Relaxed structures: I4mm Pb2ZrTiO6(110) [perovskite (100)] on Pm-3m BaSnO3(100)

1 cell of Pb2ZrTiO6(110) on 2 of BaSnO3(100), with [1-1-1] along [011]; the film is strained by +2.6% and −0.5% in the plane and −0.6% along its normal. The learned potential PET-MAD placed the film on the substrate, for up to three pairs of terminations. DFT then relaxed up to 6 Å on each side of the interface, with the rest of the substrate held and the rest of the film rigid, and the same atoms of each slab alone.

The interface (10 Ba, 60 O, 10 Pb, 10 Sn, 5 Ti and 5 Zr atoms), relaxed in r2SCAN+rVV10:
100
Lattice="4.1233 4.1233 0 -4.1233 4.1233 0 0 0 51.84" pbc="T T F"
O -0.001 2.059 6.665
Sn 2.06 2.06 6.684
O -2.059 4.122 6.665
O 2.064 4.122 6.665
O -0.001 6.182 6.665
Sn 2.06 6.184 6.684
Ba -0.002 4.12 8.656
O -2.062 6.184 8.71
O 2.062 6.184 8.71
Ba -0.002 8.243 8.656
O 0.001 2.061 10.766
O -2.059 4.122 10.767
O 2.064 4.122 10.767
Sn -2.061 6.183 10.772
O 0.001 6.184 10.766
Sn 2.062 6.183 10.772
Ba 0 0 12.826
O -2.062 2.062 12.826
O 2.062 2.062 12.826
Ba 0 4.123 12.826
Sn -2.062 2.062 14.888
O 0 2.062 14.888
Sn 2.062 2.062 14.888
O -2.062 4.123 14.888
O 2.062 4.123 14.888
O 0 6.185 14.888
Ba 0 0 16.95
O -2.062 2.062 16.95
O 2.062 2.062 16.95
Ba 0 4.123 16.95
Sn -2.062 2.062 19.011
O 0 2.062 19.011
Sn 2.062 2.062 19.011
O -2.062 4.123 19.011
O 2.062 4.123 19.011
O 0 6.185 19.011
Ba 0 0 21.068
O -2.06 2.063 21.067
O 2.059 2.059 21.07
Ba 0 4.123 21.07
Sn -2.062 2.062 23.118
O 0.002 2.06 23.135
Sn 2.063 2.064 23.136
O -2.061 4.126 23.135
O 2.058 4.12 23.126
O -0.003 6.184 23.127
Ba 0.02 0.023 25.177
O 2.058 2.058 25.217
Ba 0.011 4.136 25.193
O 2.047 6.169 25.16
O 0.025 1.984 27.207
Zr -2.009 2.123 27.233
Ti 2.139 2.142 27.18
O 2.015 4.026 27.2
O -2.133 4.149 27.201
O -0.094 6.138 27.206
Pb 0.257 0.288 29.122
O 1.959 1.959 29.137
Pb 0.246 4.379 29.305
O 1.965 6.063 29.286
O -0.089 1.964 31.205
Ti -1.95 2.177 31.207
Zr 2.148 2.154 31.197
O -2.117 4.025 31.193
O 1.919 4.141 31.208
O 0.026 6.061 31.205
Pb 0.243 4.405 33.118
O 1.964 6.07 33.13
Pb 0.244 0.281 33.272
O -2.15 6.063 33.262
O 0.019 1.922 35.191
Zr -1.98 2.156 35.194
O 1.984 4.025 35.191
O -2.19 4.147 35.197
O -0.084 6.103 35.2
Ti -1.937 6.298 35.194
Pb 0.243 0.282 37.114
O -2.159 6.07 37.126
Pb 0.244 4.405 37.267
O 1.973 6.063 37.258
O -0.084 1.98 39.196
Ti -1.937 2.174 39.19
Zr 2.143 2.156 39.19
O -2.139 4.025 39.187
O 1.933 4.147 39.193
O 0.019 6.045 39.187
Pb 0.273 4.348 41.084
O 1.974 6.068 41.122
Pb 0.192 0.301 41.182
O 1.923 1.948 41.249
O -0.038 1.664 43.127
O 1.647 4.032 43.087
Zr -2.027 2.202 43.212
Ti -1.935 6.279 43.226
O -1.932 4.201 43.318
O -0.093 6.4 43.265
Pb 0.201 0.48 45.08
O 1.741 2.225 45.06
Pb 0.505 4.214 45.115
O 2.19 5.741 45.171

The strained slab of I4mm Pb2ZrTiO6(110) [perovskite (100)] alone (30 O, 10 Pb, 5 Ti and 5 Zr atoms), relaxed in r2SCAN+rVV10:
50
Lattice="4.1233 4.1233 0 -4.1233 4.1233 0 0 0 32" pbc="T T F"
O 0.042 1.979 7.01
O -2.131 4.15 7.013
Zr -1.97 2.143 7.091
O 2.055 4.017 7.061
O -0.094 6.164 7.075
Ti -1.972 6.272 7.184
Pb -3.97 4.267 8.622
O -2.132 6.107 8.962
O 2.008 6.113 9.037
Pb 0.229 4.37 9.07
Zr 2.13 2.14 11.042
Ti -1.937 2.183 11.039
O -2.095 4.016 11.041
O 1.922 4.136 10.995
O 0.018 6.05 10.994
O -0.095 1.996 11.063
Pb 0.235 4.398 12.931
O 1.956 6.063 12.944
Pb 0.236 0.274 13.085
O -2.158 6.056 13.075
O 0.011 1.914 15.004
Zr -1.988 2.148 15.008
O 1.976 4.018 15.004
O -2.198 4.139 15.011
O -0.092 6.096 15.013
Ti -1.945 6.29 15.008
Pb 0.235 0.275 16.927
O -2.167 6.063 16.939
Pb 0.236 4.397 17.081
O 1.965 6.056 17.071
O -0.092 1.973 19.009
Zr 2.135 2.148 19.003
Ti -1.945 2.167 19.003
O -2.147 4.018 19
O 1.925 4.139 19.006
O 0.011 6.038 19
Pb 0.265 4.34 20.898
O 1.966 6.061 20.935
Pb 0.184 0.294 20.995
O 1.915 1.941 21.063
O -0.046 1.656 22.94
O 1.639 4.025 22.9
Zr -2.035 2.194 23.025
Ti -1.943 6.272 23.039
O -1.94 4.193 23.131
O -0.101 6.393 23.079
Pb 0.194 0.472 24.893
O 1.734 2.217 24.873
Pb 0.497 4.207 24.929
O 2.182 5.733 24.984

The interface (10 Ba, 60 O, 10 Pb, 10 Sn, 5 Ti and 5 Zr atoms), relaxed in r2SCAN+rVV10:
100
Lattice="4.1233 4.1233 0 -4.1233 4.1233 0 0 0 51.84" pbc="T T F"
O 2.059 2.06 6.509
O 2.059 6.183 6.509
Ba -4.122 4.122 6.633
Ba 0.001 4.122 6.633
Sn -2.063 6.183 8.548
Sn 2.061 6.183 8.548
O 0 2.06 8.569
O -2.061 4.122 8.57
O 2.062 4.122 8.57
O 0 6.183 8.569
O -2.063 2.062 10.619
O 2.061 2.062 10.619
Ba -0.003 4.12 10.648
Ba 4.121 4.12 10.648
Sn -2.062 2.062 12.682
O 0 2.062 12.682
Sn 2.062 2.062 12.682
O -2.062 4.123 12.682
O 2.062 4.123 12.682
O 0 6.185 12.682
Ba 0 0 14.744
O -2.062 2.062 14.744
O 2.062 2.062 14.744
Ba 0 4.123 14.744
Sn -2.062 2.062 16.805
O 0 2.062 16.805
Sn 2.062 2.062 16.805
O -2.062 4.123 16.805
O 2.062 4.123 16.805
O 0 6.185 16.805
Ba 0 0 18.867
O -2.062 2.062 18.867
O 2.062 2.062 18.867
Ba 0 4.123 18.867
O -2.069 4.123 20.905
O 2.069 4.123 20.902
Sn -2.057 6.184 20.923
O 0 6.179 20.93
Sn 2.057 6.184 20.925
O 0 2.068 20.966
Ba 0 0.009 23.008
Ba 0.001 4.104 22.994
O -2.027 6.192 22.985
O 2.027 6.187 22.987
O -2.044 4.129 24.811
O 2.034 4.13 24.819
Sn -2.03 6.168 25.024
Sn 2.038 6.169 25.032
O -0.006 2.098 25.258
O 0.001 6.278 25.357
O -2.13 2.206 27.146
O 2.111 2.192 27.122
Zr 0.057 2.398 27.387
Ti 0.043 6.545 27.398
O -0.025 0.087 27.572
O -0.049 4.342 27.626
Pb -1.717 4.433 29.287
O -0.239 6.348 29.298
O -0.203 2.183 29.42
Pb 2.388 4.457 29.393
O -0.155 4.231 31.323
O -0.186 0.222 31.357
O -2.097 2.143 31.382
O 1.903 2.214 31.396
Ti 0.07 2.354 31.367
Zr 0.053 6.457 31.366
O -0.155 2.144 33.285
Pb 2.248 4.603 33.273
Pb -1.875 4.603 33.427
O -0.145 6.261 33.417
O 2.024 2.119 35.346
Zr 0.024 2.353 35.35
O 3.989 4.223 35.346
Ti 0.068 6.495 35.35
O -0.186 4.344 35.352
O 1.921 6.301 35.355
Pb -1.875 4.603 37.269
O -0.155 6.268 37.281
O -0.145 2.137 37.413
Pb 2.248 4.603 37.422
O -0.186 0.221 39.348
O -2.1 2.119 39.342
Ti 0.068 2.372 39.345
O -0.135 4.223 39.342
Zr 0.024 6.477 39.345
O 1.921 2.178 39.351
Pb 2.277 4.545 41.239
O -0.145 2.143 41.277
Pb -1.927 4.622 41.337
O -0.196 6.269 41.404
O 3.651 4.23 43.242
O -2.157 5.985 43.282
Zr -0.023 2.399 43.367
O -2.212 2.474 43.42
Ti 0.069 6.477 43.381
O 0.072 4.398 43.473
Pb -1.917 4.801 45.235
O -0.377 6.546 45.215
O 0.071 1.815 45.326
Pb 2.51 4.412 45.27

The interface (10 Ba, 60 O, 10 Pb, 10 Sn, 5 Ti and 5 Zr atoms), relaxed in r2SCAN+rVV10:
100
Lattice="4.1233 4.1233 0 -4.1233 4.1233 0 0 0 51.84" pbc="T T F"
O 2.059 2.06 6.661
O 2.059 6.183 6.661
Ba -4.122 4.122 6.785
Ba 0.001 4.122 6.785
O 0 2.06 8.721
O -2.061 4.122 8.721
O 2.062 4.122 8.721
Sn -2.063 6.183 8.7
O 0 6.183 8.721
Sn 2.061 6.183 8.7
O -2.063 2.062 10.77
O 2.061 2.062 10.77
Ba -0.003 4.12 10.799
Ba 4.121 4.12 10.799
Sn -2.062 2.062 12.834
O 0 2.062 12.834
Sn 2.062 2.062 12.834
O -2.062 4.123 12.834
O 2.062 4.123 12.834
O 0 6.185 12.834
Ba 0 0 14.895
O -2.062 2.062 14.895
O 2.062 2.062 14.895
Ba 0 4.123 14.895
Sn -2.062 2.062 16.957
O 0 2.062 16.957
Sn 2.062 2.062 16.957
O -2.062 4.123 16.957
O 2.062 4.123 16.957
O 0 6.185 16.957
Ba 0 0 19.018
O -2.062 2.062 19.018
O 2.062 2.062 19.018
Ba 0 4.123 19.018
Sn -2.06 2.062 21.074
O -0.001 2.064 21.064
Sn 2.06 2.061 21.079
O -2.072 4.122 21.076
O 2.065 4.124 21.081
O 0 6.178 21.086
Ba 0.002 0.003 23.147
O -2.036 2.067 23.132
O 2.039 2.058 23.136
Ba 0 4.122 23.138
O -0.004 6.143 25.136
O -0.004 2.004 25.217
Sn -2.054 2.078 25.178
O -2.1 4.126 25.221
O 1.953 4.115 25.198
Sn -2.032 6.194 25.197
O 1.932 2.028 27.249
Pb 0.302 4.234 27.175
O 1.927 6.061 27.189
Pb -3.85 4.384 27.265
O 0.007 1.933 29.198
Zr -1.986 2.152 29.218
O 1.938 4.034 29.214
O -2.183 4.161 29.19
O -0.11 6.137 29.245
Ti -1.945 6.296 29.2
Pb 0.262 0.274 31.122
O 1.937 1.962 31.133
Pb 0.247 4.402 31.287
O 1.951 6.085 31.274
O -0.098 1.991 33.202
Ti -1.951 2.185 33.196
Zr 2.129 2.167 33.196
O -2.153 4.037 33.192
O 1.919 4.158 33.199
O 0.005 6.056 33.193
Pb 0.229 4.416 35.115
O 1.95 6.081 35.127
Pb 0.23 0.293 35.269
O -2.164 6.074 35.259
O 0.005 1.933 37.188
Zr -1.994 2.167 37.192
Ti 2.172 2.185 37.192
O 1.97 4.037 37.188
O -2.204 4.158 37.194
O -0.098 6.114 37.197
Pb 0.229 0.293 39.111
O 1.95 1.958 39.123
Pb 0.23 4.416 39.264
O 1.959 6.074 39.255
O -0.103 2.015 41.142
O -2.093 4.035 41.142
Ti -1.939 2.208 41.157
Zr 2.121 2.154 41.161
O 1.899 4.15 41.203
O 0.007 6.062 41.186
Pb 0.232 4.386 43.106
O 1.998 2.006 43.235
O 1.988 6.137 43.161
Pb 0.142 0.171 43.601
Ti 2.157 2.176 45.014
Zr -1.979 2.171 45.105
O 2.058 4.045 45.144
O 0.037 2.011 45.177
O -2.134 4.178 45.186
O -0.094 6.196 45.15

The strained slab of I4mm Pb2ZrTiO6(110) [perovskite (100)] alone (30 O, 10 Pb, 5 Ti and 5 Zr atoms), relaxed in r2SCAN+rVV10:
50
Lattice="4.1233 4.1233 0 -4.1233 4.1233 0 0 0 32" pbc="T T F"
O 1.601 6.306 7.022
Pb -3.657 4.302 7.114
Pb 0.084 4.613 7.088
O -1.912 5.84 7.133
O 0.078 2.191 8.872
O 2.274 4.022 8.917
Zr -1.925 2.083 8.975
Ti 2.136 2.175 8.962
O -2.452 4.077 9.064
O -0.098 5.776 9.103
O -2.171 6.027 10.937
Pb -3.814 4.274 11.011
Pb 0.178 4.415 11.101
O 1.915 6.108 11.062
O -0.11 1.981 13.003
Ti -1.963 2.176 12.997
Zr 2.117 2.157 12.998
O -2.165 4.027 12.994
O 1.907 4.148 13
O -0.007 6.046 12.994
Pb 0.217 4.407 14.917
O 1.938 6.071 14.929
Pb 0.218 0.283 15.07
O -2.176 6.064 15.061
O -0.007 1.923 16.989
Zr -2.006 2.157 16.993
Ti 2.16 2.176 16.993
O 1.958 4.027 16.989
O -2.216 4.148 16.996
O -0.11 6.105 16.999
Pb 0.217 0.283 18.912
O 1.938 1.948 18.924
Pb 0.218 4.406 19.066
O 1.947 6.064 19.056
O -0.114 2.006 20.944
O -2.105 4.025 20.944
Zr 2.109 2.144 20.962
Ti -1.951 2.199 20.959
O 1.887 4.14 21.004
O -0.005 6.052 20.987
Pb 0.22 4.377 22.907
O 1.986 1.996 23.036
O 1.976 6.127 22.962
Pb 0.13 0.161 23.402
Ti 2.145 2.167 24.815
Zr -1.991 2.161 24.906
O 2.046 4.035 24.945
O 0.025 2.002 24.978
O -2.146 4.168 24.987
O -0.106 6.186 24.952
